Relaxed structures from a DFT study of these cases:
- the added Ir atom (originally bonded to 3 Ir) carrying 1 acac on Ir(111) with an adatom
- the reaction Ir(acac)* + Hacac(g) → Ir(acac)2* + 0.5 H2(g) at the added Ir atom (originally bonded to 3 Ir) on Ir(111) with an adatom
- the reaction Ir(acac)2* → Ir(acac)2(g) at the added Ir atom (originally bonded to 3 Ir) on Ir(111) with an adatom
- the reaction Ir* + 2 Hacac(g) → Ir(acac)2(g) + H2(g) at the added Ir atom (originally bonded to 3 Ir) on Ir(111) with an adatom
- the etch reaction Ir(s) + 2 Hacac(g) → Ir(acac)2(g) + H2(g) of bulk Ir (Fm-3m)
- the added Ir atom (originally bonded to 3 Ir) carrying 2 acac on Ir(111) with an adatom

They can include metastable forms and reference structures, such as a clean host or a free molecule. Learned potentials proposed many of the starting structures, and made any amorphous part.

A slab (C10H14Ir76O4), relaxed in r2SCAN+rVV10 with the first 25 atoms held:
104
Lattice="13.5546 0 0 6.7773 11.7386 0 0 0 25" pbc="T T F"
Ir 1.356 0.783 6
Ir 4.066 0.783 6
Ir 6.777 0.783 6
Ir 9.488 0.783 6
Ir 12.199 0.783 6
Ir 2.711 3.13 6
Ir 5.422 3.13 6
Ir 8.133 3.13 6
Ir 10.844 3.13 6
Ir 13.555 3.13 6
Ir 4.066 5.478 6
Ir 6.777 5.478 6
Ir 9.488 5.478 6
Ir 12.199 5.478 6
Ir 14.91 5.478 6
Ir 5.422 7.826 6
Ir 8.133 7.826 6
Ir 10.844 7.826 6
Ir 13.555 7.826 6
Ir 16.265 7.826 6
Ir 6.777 10.173 6
Ir 9.488 10.173 6
Ir 12.199 10.173 6
Ir 14.91 10.173 6
Ir 17.621 10.173 6
Ir 2.706 1.566 8.139
Ir 5.423 1.57 8.143
Ir 13.552 1.56 8.144
Ir 4.059 3.913 8.149
Ir 6.776 3.911 8.144
Ir 9.493 3.912 8.145
Ir 12.199 3.922 8.141
Ir 14.901 3.92 8.143
Ir 5.424 6.265 8.144
Ir 8.14 6.255 8.138
Ir 16.254 6.26 8.134
Ir 9.492 8.602 8.126
Ir 14.915 8.601 8.144
Ir 10.848 10.955 8.143
Ir 13.557 10.954 8.148
Ir 8.135 1.561 8.15
Ir 10.85 1.559 8.152
Ir 10.848 6.27 8.192
Ir 13.53 6.271 8.187
Ir 6.769 8.618 8.174
Ir 12.2 8.591 8.176
Ir 17.639 8.62 8.185
Ir 8.13 10.945 8.162
Ir 16.273 10.95 8.151
Ir 18.976 10.935 8.18
Ir 2.717 0.019 10.293
Ir 5.428 0.019 10.293
Ir 8.139 0.001 10.301
Ir 10.832 0.005 10.306
Ir 13.565 0.026 10.293
Ir 4.068 2.346 10.297
Ir 6.777 2.346 10.299
Ir 9.489 2.343 10.3
Ir 12.2 2.347 10.301
Ir 14.91 2.353 10.295
Ir 5.414 4.679 10.295
Ir 8.133 4.675 10.291
Ir 10.836 4.656 10.297
Ir 13.559 4.681 10.308
Ir 16.258 4.692 10.297
Ir 6.755 6.986 10.287
Ir 14.922 7.048 10.307
Ir 17.599 7.013 10.285
Ir 9.456 7.069 10.302
Ir 8.184 9.389 10.306
Ir 10.857 9.441 10.287
Ir 13.591 9.404 10.292
Ir 16.253 9.399 10.312
Ir 12.177 7.039 10.449
Ir 5.449 9.39 10.448
C 11.933 7.1 12.738
Ir 8.799 8.184 12.74
C 5.67 9.296 12.73
O 6.998 7.291 12.944
O 10.589 9.089 12.946
H 12.93 6.764 13.009
H 17.332 7.4 13.024
C 5.871 7.886 12.977
C 11.721 8.504 12.99
H 18.229 9.636 13.003
C 10.905 6.153 13.116
H 13.81 9.003 13.051
C 6.704 10.233 13.105
H 12.132 0.162 13.213
H 12.272 4.501 13.231
H 4.883 6.011 13.247
O 9.664 6.409 13.164
O 7.944 9.966 13.153
H 12.694 10.388 13.243
H 13.859 0.575 13.401
H 10.549 4.069 13.41
C 4.722 7.066 13.461
C 12.86 9.337 13.474
C 11.311 4.814 13.638
C 19.865 11.577 13.625
H 4.661 7.201 14.548
H 12.911 9.22 14.564
H 11.399 4.895 14.729
H 19.77 11.497 14.715

A slab (C10H14Ir76O4), relaxed in r2SCAN+rVV10 with the first 25 atoms held:
104
Lattice="13.5546 0 0 6.7773 11.7386 0 0 0 25" pbc="T T F"
Ir 1.356 0.783 6
Ir 4.066 0.783 6
Ir 6.777 0.783 6
Ir 9.488 0.783 6
Ir 12.199 0.783 6
Ir 2.711 3.13 6
Ir 5.422 3.13 6
Ir 8.133 3.13 6
Ir 10.844 3.13 6
Ir 13.555 3.13 6
Ir 4.066 5.478 6
Ir 6.777 5.478 6
Ir 9.488 5.478 6
Ir 12.199 5.478 6
Ir 14.91 5.478 6
Ir 5.422 7.826 6
Ir 8.133 7.826 6
Ir 10.844 7.826 6
Ir 13.555 7.826 6
Ir 16.265 7.826 6
Ir 6.777 10.173 6
Ir 9.488 10.173 6
Ir 12.199 10.173 6
Ir 14.91 10.173 6
Ir 17.621 10.173 6
Ir 2.711 1.562 8.136
Ir 5.421 1.568 8.145
Ir 8.132 1.569 8.145
Ir 10.845 1.569 8.145
Ir 13.555 1.568 8.145
Ir 4.066 3.913 8.142
Ir 6.782 3.925 8.145
Ir 9.488 3.927 8.136
Ir 12.194 3.925 8.145
Ir 14.91 3.913 8.142
Ir 16.266 6.253 8.127
Ir 14.905 8.607 8.139
Ir 17.626 8.607 8.139
Ir 8.135 10.946 8.148
Ir 10.841 10.946 8.148
Ir 13.55 10.955 8.137
Ir 18.981 10.955 8.137
Ir 5.441 6.266 8.16
Ir 8.134 6.283 8.221
Ir 10.842 6.283 8.22
Ir 13.535 6.265 8.16
Ir 6.784 8.59 8.177
Ir 9.488 8.582 8.166
Ir 12.192 8.589 8.177
Ir 16.265 10.955 8.152
Ir 2.711 0.007 10.297
Ir 5.422 0.009 10.292
Ir 8.132 0.006 10.292
Ir 10.845 0.006 10.292
Ir 13.554 0.008 10.291
Ir 1.36 2.344 10.294
Ir 4.062 2.344 10.294
Ir 6.776 2.339 10.297
Ir 9.488 2.34 10.296
Ir 12.2 2.339 10.297
Ir 8.139 4.65 10.305
Ir 10.838 4.65 10.305
Ir 2.711 4.695 10.294
Ir 5.405 4.667 10.285
Ir 13.572 4.667 10.285
Ir 14.944 7.047 10.279
Ir 17.587 7.046 10.279
Ir 8.135 9.424 10.304
Ir 10.841 9.424 10.304
Ir 13.58 9.415 10.285
Ir 16.265 9.392 10.297
Ir 18.952 9.415 10.284
Ir 6.728 7.048 10.438
Ir 9.488 7.04 10.425
Ir 12.248 7.048 10.438
C 6.345 7.067 12.689
C 12.631 7.058 12.689
H 5.261 7.065 12.774
H 13.715 7.053 12.775
H 5.085 4.692 12.897
H 13.876 4.668 12.882
H 13.903 9.425 12.918
H 18.63 9.433 12.929
Ir 9.488 7.069 13.02
C 6.921 5.802 13.081
C 12.052 5.795 13.082
C 6.919 8.331 13.086
C 12.061 8.324 13.085
O 8.162 5.596 13.219
O 10.81 5.592 13.218
O 8.16 8.54 13.218
O 10.82 8.537 13.217
H 6.512 3.727 13.376
H 12.448 3.721 13.394
H 6.504 10.404 13.39
H 12.48 10.396 13.393
C 6.012 4.688 13.478
C 12.957 4.679 13.478
C 6.01 9.44 13.498
C 12.973 9.431 13.495
H 5.74 4.841 14.53
H 13.249 4.842 14.524
H 13.237 9.271 14.548
H 5.756 9.285 14.554

A slab (C10H14Ir76O4), relaxed in r2SCAN+rVV10 with the first 25 atoms held:
104
Lattice="13.5546 0 0 6.7773 11.7386 0 0 0 25" pbc="T T F"
Ir 1.356 0.783 6
Ir 4.066 0.783 6
Ir 6.777 0.783 6
Ir 9.488 0.783 6
Ir 12.199 0.783 6
Ir 2.711 3.13 6
Ir 5.422 3.13 6
Ir 8.133 3.13 6
Ir 10.844 3.13 6
Ir 13.555 3.13 6
Ir 4.066 5.478 6
Ir 6.777 5.478 6
Ir 9.488 5.478 6
Ir 12.199 5.478 6
Ir 14.91 5.478 6
Ir 5.422 7.826 6
Ir 8.133 7.826 6
Ir 10.844 7.826 6
Ir 13.555 7.826 6
Ir 16.265 7.826 6
Ir 6.777 10.173 6
Ir 9.488 10.173 6
Ir 12.199 10.173 6
Ir 14.91 10.173 6
Ir 17.621 10.173 6
Ir 2.708 1.578 8.141
Ir 5.424 1.572 8.142
Ir 8.133 1.565 8.149
Ir 10.85 1.565 8.147
Ir 13.548 1.577 8.135
Ir 4.072 3.922 8.136
Ir 14.893 3.926 8.142
Ir 8.136 6.249 8.116
Ir 16.259 6.268 8.146
Ir 9.501 8.616 8.108
Ir 8.129 10.956 8.147
Ir 13.555 10.95 8.148
Ir 6.801 3.922 8.192
Ir 9.5 3.919 8.172
Ir 12.165 3.935 8.185
Ir 5.43 6.27 8.163
Ir 10.858 6.252 8.175
Ir 13.523 6.27 8.167
Ir 6.762 8.613 8.163
Ir 12.206 8.584 8.176
Ir 14.911 8.601 8.156
Ir 17.638 8.619 8.186
Ir 18.973 10.934 8.185
Ir 10.852 10.954 8.15
Ir 16.272 10.95 8.153
Ir 9.444 7.082 10.202
Ir 2.713 0.031 10.292
Ir 5.424 0.014 10.299
Ir 10.833 -0.001 10.31
Ir 13.568 0.032 10.29
Ir 6.768 2.331 10.303
Ir 9.485 2.288 10.291
Ir 12.198 2.334 10.306
Ir 4.07 2.354 10.295
Ir 14.909 2.356 10.293
Ir 5.401 4.688 10.303
Ir 8.116 4.686 10.344
Ir 13.581 4.683 10.305
Ir 16.258 4.698 10.294
Ir 6.805 7.019 10.294
Ir 14.902 7.048 10.309
Ir 17.596 7.019 10.298
Ir 8.167 9.434 10.272
Ir 10.847 9.432 10.293
Ir 13.569 9.392 10.307
Ir 16.25 9.396 10.31
Ir 14.904 11.728 10.306
Ir 12.13 7.074 10.443
Ir 10.842 4.684 10.494
Ir 5.441 9.367 10.459
O 8.669 5.259 12.453
C 11.152 5.459 12.536
C 11.388 6.931 12.522
C 9.932 4.719 12.555
Ir 8.378 7.281 12.579
O 10.296 7.742 12.768
C 5.656 9.162 12.758
H 9.125 2.746 12.866
H 11.993 4.905 12.947
O 8.047 9.234 13.037
H 18.35 9.763 13.038
H 12.866 0.046 13.123
C 5.508 7.769 13.135
C 6.914 9.806 13.063
O 6.448 6.92 13.153
H 16.922 7.874 13.237
H 10.852 2.903 13.261
C 9.888 3.408 13.291
H 13.424 6.809 13.251
H 12.712 8.431 13.306
H 7.861 11.697 13.355
H 4.058 6.239 13.464
C 12.51 7.369 13.45
C 6.908 11.213 13.561
C 17.747 7.302 13.663
H 9.609 3.609 14.331
H 12.2 7.209 14.49
H 6.759 11.18 14.648
H 17.748 7.454 14.749

A slab (C10H14Ir76O4), relaxed in r2SCAN+rVV10 with the first 25 atoms held:
104
Lattice="13.5546 0 0 6.7773 11.7386 0 0 0 25" pbc="T T F"
Ir 1.356 0.783 6
Ir 4.066 0.783 6
Ir 6.777 0.783 6
Ir 9.488 0.783 6
Ir 12.199 0.783 6
Ir 2.711 3.13 6
Ir 5.422 3.13 6
Ir 8.133 3.13 6
Ir 10.844 3.13 6
Ir 13.555 3.13 6
Ir 4.066 5.478 6
Ir 6.777 5.478 6
Ir 9.488 5.478 6
Ir 12.199 5.478 6
Ir 14.91 5.478 6
Ir 5.422 7.826 6
Ir 8.133 7.826 6
Ir 10.844 7.826 6
Ir 13.555 7.826 6
Ir 16.265 7.826 6
Ir 6.777 10.173 6
Ir 9.488 10.173 6
Ir 12.199 10.173 6
Ir 14.91 10.173 6
Ir 17.621 10.173 6
Ir 2.713 1.563 8.129
Ir 10.836 1.568 8.136
Ir 13.557 1.558 8.124
Ir 12.189 3.921 8.131
Ir 14.912 3.91 8.138
Ir 10.831 6.266 8.133
Ir 13.554 6.263 8.145
Ir 16.268 6.261 8.13
Ir 12.189 8.608 8.146
Ir 14.909 8.609 8.136
Ir 10.834 10.956 8.142
Ir 13.55 10.967 8.149
Ir 16.266 10.966 8.148
Ir 5.443 1.581 8.171
Ir 8.112 1.587 8.171
Ir 4.086 3.92 8.158
Ir 6.788 3.922 8.208
Ir 9.462 3.934 8.168
Ir 5.428 6.244 8.168
Ir 8.13 6.257 8.161
Ir 6.782 8.595 8.196
Ir 9.463 8.604 8.197
Ir 17.641 8.611 8.162
Ir 8.133 10.918 8.177
Ir 18.986 10.934 8.15
Ir 2.723 0.019 10.295
Ir 10.843 0.007 10.284
Ir 13.542 0.05 10.284
Ir 4.03 2.315 10.284
Ir 9.527 2.323 10.292
Ir 12.217 2.35 10.277
Ir 14.909 2.351 10.284
Ir 10.887 4.699 10.288
Ir 13.557 4.695 10.292
Ir 16.225 4.704 10.286
Ir 12.215 7.037 10.292
Ir 14.915 7.048 10.29
Ir 17.583 7.038 10.287
Ir 6.717 7.053 10.329
Ir 9.585 7.079 10.335
Ir 10.871 9.408 10.3
Ir 13.557 9.397 10.293
Ir 16.235 9.397 10.284
Ir 18.963 9.409 10.348
Ir 12.196 11.726 10.302
Ir 14.905 11.712 10.298
Ir 6.765 2.354 10.434
Ir 5.378 4.695 10.357
Ir 8.157 4.632 10.495
Ir 8.136 9.396 10.507
Ir 8.134 6.535 12.258
H 9.58 2.254 12.448
O 5.156 4.474 12.443
O 5.402 9.312 12.433
C 6.93 2.886 12.513
C 8.1 3.897 12.543
C 7.76 9.715 12.633
H 7.757 10.816 12.699
C 9.362 3.191 13.009
C 5.686 3.48 12.99
H 10.232 3.845 12.954
H 7.176 1.991 13.09
C 6.427 9.278 13.133
H 10.162 10.836 13.172
O 7.926 4.996 13.399
C 8.883 9.14 13.365
O 8.902 7.908 13.63
C 10.005 9.992 13.848
H 10.921 9.409 13.938
H 4.803 1.862 14.006
H 9.216 2.871 14.049
C 5.019 2.918 14.198
H 4.098 3.452 14.418
C 6.236 8.902 14.567
H 6.601 7.882 14.715
H 5.178 8.941 14.816
H 9.745 10.393 14.835
H 5.701 2.955 15.051
H 6.817 9.55 15.226

A molecule (C10H14IrO4, net moment 1 μB), relaxed in r2SCAN+rVV10:
29
C10H14IrO4
Ir 0 0.001 0.001
O 0.308 0.86 -1.739
C 1.408 0.784 -2.397
C 1.395 1.526 -3.698
C 2.549 0.089 -1.991
C 2.699 -0.637 -0.807
C 3.991 -1.331 -0.501
O 1.8 -0.782 0.098
H 0.576 1.157 -4.319
H 2.332 1.424 -4.239
H 1.2 2.584 -3.51
H 3.401 0.117 -2.656
H 3.804 -2.394 -0.342
H 4.402 -0.937 0.431
H 4.722 -1.208 -1.296
O -1.799 0.784 -0.096
C -2.7 0.636 0.806
C -3.989 1.336 0.504
C -2.552 -0.096 1.987
C -1.41 -0.787 2.395
C -1.397 -1.531 3.695
O -0.307 -0.859 1.74
H -4.361 1.01 -0.469
H -4.746 1.149 1.262
H -3.81 2.411 0.433
H -3.405 -0.129 2.65
H -1.18 -2.585 3.509
H -0.592 -1.148 4.325
H -2.342 -1.447 4.226
